Relaxed surfaces of VNi4Ge (C2/m)

Miller indices refer to the conventional cell with roughly a = 4.3 Å, b = 7.7 Å, c = 4.3 Å, beta = 105.4°. A slab's termination, or an adsorbate's site, needn't be the most stable one. Unless it was free, the lattice is the bulk crystal's, which may come from another functional.

A (13-1) slab (8 Ge, 32 Ni and 8 V atoms), relaxed in RPBE:
48
Lattice="5.2733 0 0 -2.6503 13.0122 0 0 0 20.8521" pbc="T T F"
Ge 3.952 1.857 7.197
Ge -0.01 8.363 7.197
Ni -0.017 3.999 7.311
Ni 2.593 4.015 7.331
Ni 1.308 6.173 7.32
Ni 3.967 6.221 7.297
Ni -1.369 10.522 7.331
Ni 1.295 10.505 7.311
Ni 0.006 12.727 7.297
Ni 2.619 12.679 7.32
V 1.309 1.891 7.453
V 2.621 8.397 7.453
V -0.019 5.54 9.348
V 1.292 12.047 9.348
Ni -0.002 1.208 9.375
Ni 2.636 1.223 9.392
Ni 1.312 3.382 9.403
Ni 3.94 3.386 9.407
Ge 2.632 5.553 9.386
Ni -1.326 7.729 9.392
Ni 1.309 7.715 9.375
Ni -0.022 9.892 9.407
Ni 2.624 9.888 9.403
Ge -1.33 12.059 9.386
Ni 1.311 4.929 11.449
Ni 3.956 4.925 11.445
Ni -0.006 11.431 11.445
Ni 2.622 11.435 11.449
Ni 1.314 0.597 11.477
Ni 3.949 0.582 11.46
Ge -0.009 2.759 11.466
V 2.642 2.771 11.504
Ni -0.012 7.088 11.46
Ni 2.625 7.103 11.477
V -1.319 9.277 11.504
Ge 1.303 9.265 11.466
V 1.314 6.42 13.399
V 2.625 12.926 13.399
Ni 1.316 2.139 13.532
Ni 0.03 4.296 13.522
Ni 2.64 4.312 13.541
Ni 2.627 8.645 13.532
Ni -1.322 10.818 13.541
Ni 1.342 10.802 13.522
Ni 3.929 2.09 13.555
Ni -0.033 8.596 13.555
Ge 3.945 6.454 13.655
Ge -0.017 12.961 13.655

A (13-1) slab with S added as an adsorbate (8 Ge, 32 Ni, 1 S and 8 V atoms), relaxed in RPBE with the first 24 atoms held:
49
Lattice="5.2733 0 0 2.6231 13.0122 0 0 0 20.8521" pbc="T T F"
Ge 3.952 1.857 5.947
Ge 5.263 8.363 5.947
Ni 3.967 6.221 6.047
Ni 5.279 12.727 6.047
Ni 2.593 4.015 6.081
Ni 5.257 3.999 6.061
Ni 1.308 6.173 6.07
Ni 3.904 10.522 6.081
Ni 6.568 10.505 6.061
Ni 2.619 12.679 6.07
V 1.309 1.891 6.203
V 2.621 8.397 6.203
Ni 2.636 1.223 8.142
Ni 5.271 1.208 8.125
V 5.254 5.54 8.098
Ge 2.632 5.553 8.136
Ni 3.947 7.729 8.142
Ni 6.583 7.715 8.125
V 6.565 12.047 8.098
Ge 3.943 12.059 8.136
Ni 1.312 3.382 8.153
Ni 3.94 3.386 8.157
Ni 2.624 9.888 8.153
Ni 5.252 9.892 8.157
Ni 1.298 0.628 10.249
Ni 3.971 0.609 10.229
Ge 5.265 2.77 10.226
Ni 1.305 4.933 10.199
Ni 3.963 4.93 10.198
Ni 2.629 7.106 10.223
Ni 5.263 7.096 10.21
Ge 6.573 9.267 10.212
Ni 2.627 11.431 10.183
Ni 5.269 11.438 10.174
V 2.641 2.779 10.253
V 3.946 9.284 10.256
V 1.32 6.443 12.148
Ge 5.27 12.919 12.237
Ni 3.936 2.123 12.326
Ni 1.305 2.172 12.305
Ni 2.639 4.369 12.281
Ni 5.318 4.376 12.31
Ni 5.258 8.609 12.305
Ni 2.637 8.651 12.288
Ni 3.965 10.805 12.288
Ni 6.628 10.796 12.264
V 2.64 12.948 12.317
Ge 3.951 6.49 12.411
S 5.276 1.426 13.992

A (13-1) slab with S added as an adsorbate (8 Ge, 32 Ni, 1 S and 8 V atoms), relaxed in RPBE with the first 24 atoms held:
49
Lattice="5.2733 0 0 2.6231 13.0122 0 0 0 20.8521" pbc="T T F"
Ge 3.952 1.857 5.947
Ge 5.263 8.363 5.947
Ni 3.967 6.221 6.047
Ni 5.279 12.727 6.047
Ni 2.593 4.015 6.081
Ni 5.257 3.999 6.061
Ni 1.308 6.173 6.07
Ni 3.904 10.522 6.081
Ni 6.568 10.505 6.061
Ni 2.619 12.679 6.07
V 1.309 1.891 6.203
V 2.621 8.397 6.203
Ni 2.636 1.223 8.142
Ni 5.271 1.208 8.125
V 5.254 5.54 8.098
Ge 2.632 5.553 8.136
Ni 3.947 7.729 8.142
Ni 6.583 7.715 8.125
V 6.565 12.047 8.098
Ge 3.943 12.059 8.136
Ni 1.312 3.382 8.153
Ni 3.94 3.386 8.157
Ni 2.624 9.888 8.153
Ni 5.252 9.892 8.157
Ni 3.95 0.579 10.208
V 2.652 2.754 10.228
Ge 5.273 2.759 10.235
Ni 1.31 4.916 10.226
Ni 3.949 4.893 10.247
Ni 2.613 7.094 10.215
Ni 5.25 7.077 10.198
V 3.951 9.267 10.244
Ge 6.572 9.257 10.205
Ni 2.627 11.433 10.193
Ni 5.268 11.428 10.189
Ni 1.314 0.614 10.25
V 6.57 6.473 12.14
V 2.624 12.891 12.148
Ni 1.325 2.039 12.345
Ni 3.94 2.03 12.3
Ni 2.612 8.637 12.278
Ni 5.24 8.593 12.302
Ni 3.952 10.794 12.279
Ni 6.618 10.78 12.26
Ni 2.635 4.314 12.36
Ni 5.224 4.331 12.368
Ge 3.923 6.475 12.376
Ge 5.261 12.905 12.396
S 1.287 3.559 13.888

A (13-1) slab with S added as an adsorbate (8 Ge, 32 Ni, 1 S and 8 V atoms), relaxed in RPBE with the first 24 atoms held:
49
Lattice="5.2733 0 0 2.6231 13.0122 0 0 0 20.8521" pbc="T T F"
Ge 3.952 1.857 5.947
Ge 5.263 8.363 5.947
Ni 3.967 6.221 6.047
Ni 5.279 12.727 6.047
Ni 2.593 4.015 6.081
Ni 5.257 3.999 6.061
Ni 1.308 6.173 6.07
Ni 3.904 10.522 6.081
Ni 6.568 10.505 6.061
Ni 2.619 12.679 6.07
V 1.309 1.891 6.203
V 2.621 8.397 6.203
Ni 2.636 1.223 8.142
Ni 5.271 1.208 8.125
V 5.254 5.54 8.098
Ge 2.632 5.553 8.136
Ni 3.947 7.729 8.142
Ni 6.583 7.715 8.125
V 6.565 12.047 8.098
Ge 3.943 12.059 8.136
Ni 1.312 3.382 8.153
Ni 3.94 3.386 8.157
Ni 2.624 9.888 8.153
Ni 5.252 9.892 8.157
Ni 1.322 0.63 10.25
Ni 3.945 0.612 10.24
Ge 5.272 2.76 10.228
Ni 1.305 4.924 10.214
Ni 3.968 4.92 10.219
Ni 2.623 7.101 10.219
Ni 5.256 7.09 10.204
V 3.953 9.278 10.244
Ge 6.574 9.27 10.207
Ni 5.271 11.447 10.182
Ni 2.627 11.454 10.188
V 2.652 2.78 10.263
V 1.307 6.451 12.141
V 2.624 12.877 12.155
Ni 2.631 4.333 12.29
Ni 5.295 4.364 12.346
Ni 5.235 8.602 12.299
Ni 2.619 8.652 12.275
Ni 3.957 10.814 12.279
Ni 6.611 10.791 12.254
Ni 3.98 2.026 12.39
Ni 1.281 2.055 12.371
Ge 3.926 6.484 12.399
Ge 5.262 12.943 12.402
S 5.265 2.886 13.944
